Relaxed structures: Zr10IrSb5

In Zr10IrSb5, one Zr atom in 20 (site 4 of 6) was replaced by Sc or Ta. All runs used one cell of 32 atoms, in which the atoms and the lattice relaxed.

Zr10IrSb5 (C2), relaxed in BEEF-vdW (VASP):
{"group": "C2", "cell": {"a": 12.51, "b": 11.187, "c": 5.604, "beta": 116.6}, "sites": [["Ir", "2a", 0, 0.9997, 0], ["Sb", "2b", 0, 0, 0.5], ["Sb", "4c", 0.1637, 0.3363, 0.9136], ["Sb", "4c", 0.1637, 0.6638, 0.4137], ["Zr", "2a", 0, 0.5001, 0], ["Zr", "2b", 0, 0.5, 0.5], ["Zr", "4c", 0.0762, 0.7836, 0.8303], ["Zr", "4c", 0.0763, 0.2164, 0.3221], ["Zr", "4c", 0.2164, 0.0763, 0.9705], ["Zr", "4c", 0.2166, 0.9238, 0.4625]]}

Sc substituting for Zr (site 4 of 6) in Zr10IrSb5 (C2), 1 in 20, relaxed in r2SCAN (our DFT code):
32
Lattice="-5.574 -5.5762 -2.8016 5.5786 -5.5746 -2.814 -0.0124 0.005 11.2211" pbc="T T T"
Zr 0.863 -8.75 -4.242
Sc 3.177 -4.733 -1.469
Zr -0.838 -8.747 -1.352
Sb 1.83 -7.385 -1.404
Zr -3.164 -6.434 -1.41
Sb -1.821 -3.761 -1.398
Zr -0.003 -5.581 -0.001
Sb 5.553 -5.566 -0.032
Zr 0.859 -8.734 1.379
Sb -1.823 -7.389 1.4
Zr -3.186 -4.725 1.425
Sb 1.822 -3.756 1.404
Zr -0.848 -2.416 1.375
Zr 3.187 -6.43 1.456
Zr -0.002 -5.57 2.803
Ir 5.556 -5.565 2.796
Zr -0.851 -8.745 4.212
Sb 1.818 -7.388 4.206
Zr -3.168 -6.432 4.192
Zr 3.158 -4.713 4.181
Sb -1.821 -3.756 4.205
Zr 0.846 -2.39 4.236
Ir -0.034 -11.107 5.598
Sb -5.575 -5.571 5.603
Zr -0.02 -5.585 5.611
Sb -1.838 -7.404 7.027
Zr 3.171 -6.431 7.007
Zr -3.167 -4.721 7.034
Sb 1.809 -3.754 6.988
Zr -0.863 -2.41 7.001
Zr -0.014 -5.567 8.409
Zr 0.829 -2.387 9.854

Sc substituting for Zr (site 4 of 6) in Zr10IrSb5 (C2), 1 in 20, relaxed in PBEsol (our DFT code):
32
Lattice="-5.5285 -5.5301 -2.7574 5.5316 -5.5273 -2.7691 -0.0118 0.0038 11.0454" pbc="T T T"
Zr 0.854 -8.671 -4.173
Sb 1.818 -7.328 -1.379
Zr -3.138 -6.379 -1.392
Sc 3.146 -4.691 -1.44
Sb -1.811 -3.725 -1.377
Zr -0.834 -8.67 -1.333
Zr -0.005 -5.534 0
Sb 5.508 -5.519 -0.026
Zr 0.848 -8.659 1.356
Sb -1.814 -7.333 1.379
Zr 3.153 -6.377 1.429
Zr -3.157 -4.685 1.404
Sb 1.811 -3.72 1.383
Zr -0.842 -2.396 1.352
Zr -0.004 -5.524 2.76
Ir 5.523 -5.525 2.753
Sb 1.805 -7.332 4.139
Zr -3.142 -6.377 4.124
Zr 3.131 -4.676 4.111
Sb -1.812 -3.721 4.142
Zr -0.846 -8.667 4.152
Zr 0.838 -2.377 4.169
Ir -0.028 -11.025 5.513
Sb -5.531 -5.525 5.519
Zr -0.019 -5.538 5.524
Sb -1.826 -7.348 6.916
Zr 3.14 -6.376 6.903
Zr -3.141 -4.683 6.928
Sb 1.799 -3.719 6.88
Zr -0.856 -2.391 6.887
Zr -0.013 -5.523 8.278
Zr 0.823 -2.372 9.7

Sc substituting for Zr (site 4 of 6) in Zr10IrSb5 (C2), 1 in 20, relaxed in BEEF-vdW (VASP):
32
Lattice="-5.5918 -5.5928 -2.8025 5.5947 -5.5903 -2.8132 -0.0108 0.0039 11.2238" pbc="T T T"
Zr 0.862 -8.764 -4.239
Sc 3.176 -4.749 -1.465
Zr -0.839 -8.764 -1.354
Sb 1.842 -7.412 -1.402
Zr -3.167 -6.45 -1.412
Sb -1.833 -3.766 -1.399
Zr -0.004 -5.596 0
Sb 5.57 -5.582 -0.029
Zr 0.857 -8.75 1.381
Sb -1.835 -7.417 1.402
Zr -3.189 -4.741 1.425
Sb 1.835 -3.761 1.407
Zr -0.848 -2.432 1.375
Zr 3.186 -6.445 1.454
Zr -0.003 -5.587 2.805
Ir 5.585 -5.585 2.796
Zr -0.853 -8.761 4.215
Sb 1.828 -7.417 4.207
Zr -3.17 -6.447 4.192
Zr 3.16 -4.731 4.183
Sb -1.832 -3.76 4.208
Zr 0.847 -2.406 4.237
Ir -0.029 -11.146 5.601
Sb -5.593 -5.588 5.604
Zr -0.019 -5.602 5.614
Sb -1.849 -7.435 7.028
Zr 3.172 -6.447 7.011
Zr -3.171 -4.74 7.037
Sb 1.821 -3.76 6.992
Zr -0.864 -2.425 7.002
Zr -0.014 -5.586 8.412
Zr 0.83 -2.404 9.854

Sc substituting for Zr (site 4 of 6) in Zr10IrSb5 (C2), 1 in 20, relaxed in HSE06 (our DFT code):
32
Lattice="-5.5439 -5.5478 -2.7973 5.5492 -5.5462 -2.8111 -0.0138 0.0058 11.2052" pbc="T T T"
Zr 0.859 -8.713 -4.234
Sc 3.166 -4.711 -1.472
Zr -0.832 -8.708 -1.352
Sb 1.816 -7.351 -1.404
Zr -3.143 -6.401 -1.396
Sb -1.807 -3.745 -1.393
Zr -0.001 -5.554 -0.003
Sb 5.529 -5.54 -0.034
Zr 0.856 -8.693 1.379
Sb -1.809 -7.347 1.4
Zr 3.176 -6.396 1.447
Zr -3.17 -4.704 1.419
Sb 1.807 -3.735 1.403
Zr -0.845 -2.404 1.379
Zr 0.001 -5.541 2.798
Ir 5.495 -5.52 2.792
Zr -0.842 -8.704 4.204
Sb 1.807 -7.346 4.2
Zr -3.147 -6.403 4.195
Zr 3.142 -4.686 4.177
Sb -1.81 -3.742 4.196
Zr 0.84 -2.375 4.225
Ir -0.054 -11.033 5.586
Zr -0.024 -5.559 5.602
Sb -5.543 -5.545 5.595
Sb -1.827 -7.358 7.024
Zr 3.157 -6.398 6.991
Zr -3.149 -4.695 7.021
Sb 1.795 -3.736 6.967
Zr -0.857 -2.398 6.996
Zr -0.012 -5.532 8.398
Zr 0.826 -2.376 9.836

Ta substituting for Zr (site 4 of 6) in Zr10IrSb5 (C2), 1 in 20, relaxed in r2SCAN (our DFT code):
32
Lattice="-5.5616 -5.5527 -2.7924 5.5751 -5.5599 -2.8051 -0.0127 0.0126 11.1699" pbc="T T T"
Zr 0.866 -8.702 -4.205
Zr 0.008 -5.558 -2.799
Zr -0.86 -8.707 -1.408
Sb 1.832 -7.349 -1.401
Zr -3.168 -6.385 -1.428
Ta 3.177 -4.73 -1.403
Sb -1.808 -3.728 -1.412
Ir -0.017 -11.076 -0.022
Zr 0.016 -5.544 -0.014
Sb 5.562 -5.549 -0.026
Ir -0.006 -0.012 0.011
Zr 3.145 -6.377 1.344
Zr 0.856 -8.712 1.362
Sb -1.815 -7.357 1.391
Zr -3.165 -4.69 1.412
Sb 1.815 -3.721 1.39
Zr -0.855 -2.395 1.36
Zr 0.004 -5.542 2.787
Zr -0.856 -8.717 4.239
Sb 1.818 -7.374 4.175
Zr -3.167 -6.391 4.156
Zr 3.164 -4.702 4.158
Sb -1.821 -3.729 4.186
Zr 0.84 -2.383 4.2
Zr -0.004 -5.559 5.586
Zr -0.851 -2.396 6.949
Sb -1.816 -7.409 6.978
Zr -3.165 -4.715 7.001
Sb 1.812 -3.727 6.98
Zr 3.169 -6.369 7.068
Sb -0.011 -0.009 8.391
Zr 0.888 -2.448 9.774

Ta substituting for Zr (site 4 of 6) in Zr10IrSb5 (C2), 1 in 20, relaxed in PBEsol (our DFT code):
32
Lattice="-5.5173 -5.5082 -2.7494 5.5297 -5.516 -2.7587 -0.0094 0.008 11.0002" pbc="T T T"
Zr 0.858 -8.635 -4.143
Sb 0.002 -11.013 -2.764
Zr 0.01 -5.516 -2.754
Ir 5.512 -5.52 -2.748
Zr -0.849 -8.632 -1.375
Sb 1.823 -7.295 -1.377
Zr -3.14 -6.337 -1.405
Ta 3.154 -4.695 -1.387
Sb -1.799 -3.697 -1.389
Zr 0.017 -5.5 -0.013
Zr 0.85 -8.642 1.345
Zr 3.121 -6.331 1.336
Zr -0.844 -2.378 1.341
Sb -1.802 -7.303 1.371
Zr -3.134 -4.652 1.394
Sb 1.809 -3.691 1.366
Zr 0.009 -5.5 2.748
Ir 5.505 -5.493 2.735
Sb 1.809 -7.322 4.116
Zr -3.138 -6.343 4.092
Zr 3.136 -4.666 4.098
Sb -1.808 -3.698 4.124
Zr 0.838 -2.37 4.139
Zr -0.848 -8.645 4.169
Zr -0.003 -5.518 5.504
Zr -0.844 -2.384 6.842
Sb -1.807 -7.356 6.875
Zr -3.138 -4.68 6.899
Sb 1.804 -3.697 6.881
Zr 3.137 -6.327 6.951
Sb -0.01 -0.011 8.261
Zr 0.874 -2.425 9.631

Ta substituting for Zr (site 4 of 6) in Zr10IrSb5 (C2), 1 in 20, relaxed in BEEF-vdW (VASP):
32
Lattice="-5.58 -5.5708 -2.7929 5.5922 -5.5776 -2.8037 -0.0107 0.0093 11.1746" pbc="T T T"
Zr 0.865 -8.726 -4.207
Zr 0.01 -5.577 -2.798
Ir 5.58 -5.582 -2.792
Zr -0.858 -8.725 -1.4
Sb 1.842 -7.381 -1.399
Zr -3.171 -6.406 -1.426
Ta 3.178 -4.749 -1.406
Sb -1.82 -3.737 -1.411
Zr 0.018 -5.561 -0.012
Sb 5.58 -5.565 -0.019
Zr 0.856 -8.735 1.367
Sb -1.824 -7.387 1.392
Zr 3.15 -6.398 1.352
Zr -3.165 -4.708 1.413
Sb 1.828 -3.73 1.391
Zr -0.853 -2.409 1.364
Zr 0.007 -5.562 2.79
Ir 5.564 -5.554 2.777
Zr -0.856 -8.737 4.232
Sb 1.831 -7.404 4.18
Zr -3.17 -6.412 4.159
Zr 3.167 -4.721 4.164
Sb -1.831 -3.737 4.188
Zr 0.843 -2.4 4.202
Zr -0.004 -5.579 5.589
Sb -1.828 -7.438 6.983
Zr -3.169 -4.735 7.005
Sb 1.824 -3.736 6.986
Zr -0.851 -2.415 6.953
Zr 3.168 -6.393 7.063
Sb -0.01 -0.012 8.393
Zr 0.884 -2.461 9.782

Ta substituting for Zr (site 4 of 6) in Zr10IrSb5 (C2), 1 in 20, relaxed in HSE06 (our DFT code):
32
Lattice="-5.5318 -5.5257 -2.7885 5.5464 -5.5309 -2.8072 -0.0186 0.0168 11.1575" pbc="T T T"
Zr 0.862 -8.65 -4.198
Zr 0.005 -5.53 -2.799
Zr -0.861 -8.663 -1.414
Sb 1.817 -7.309 -1.403
Zr -3.155 -6.354 -1.427
Ta 3.144 -4.697 -1.394
Sb -1.795 -3.713 -1.413
Ir -0.017 -11.01 -0.029
Zr 0.012 -5.518 -0.014
Sb 5.531 -5.518 -0.036
Ir 0.015 -0.016 0.01
Zr 3.13 -6.344 1.337
Zr 0.85 -8.667 1.359
Sb -1.808 -7.317 1.39
Zr -3.151 -4.665 1.407
Sb 1.797 -3.704 1.386
Zr -0.859 -2.378 1.358
Zr -0.001 -5.512 2.782
Zr -0.853 -8.673 4.23
Sb 1.804 -7.33 4.167
Zr -3.153 -6.359 4.153
Zr 3.147 -4.675 4.154
Sb -1.814 -3.713 4.18
Zr 0.83 -2.372 4.188
Zr -0.004 -5.527 5.575
Zr -0.85 -2.381 6.944
Sb -1.805 -7.361 6.963
Zr -3.153 -4.685 6.988
Sb 1.797 -3.708 6.974
Zr 3.154 -6.335 7.056
Sb -0.014 -0.007 8.382
Zr 0.884 -2.434 9.763
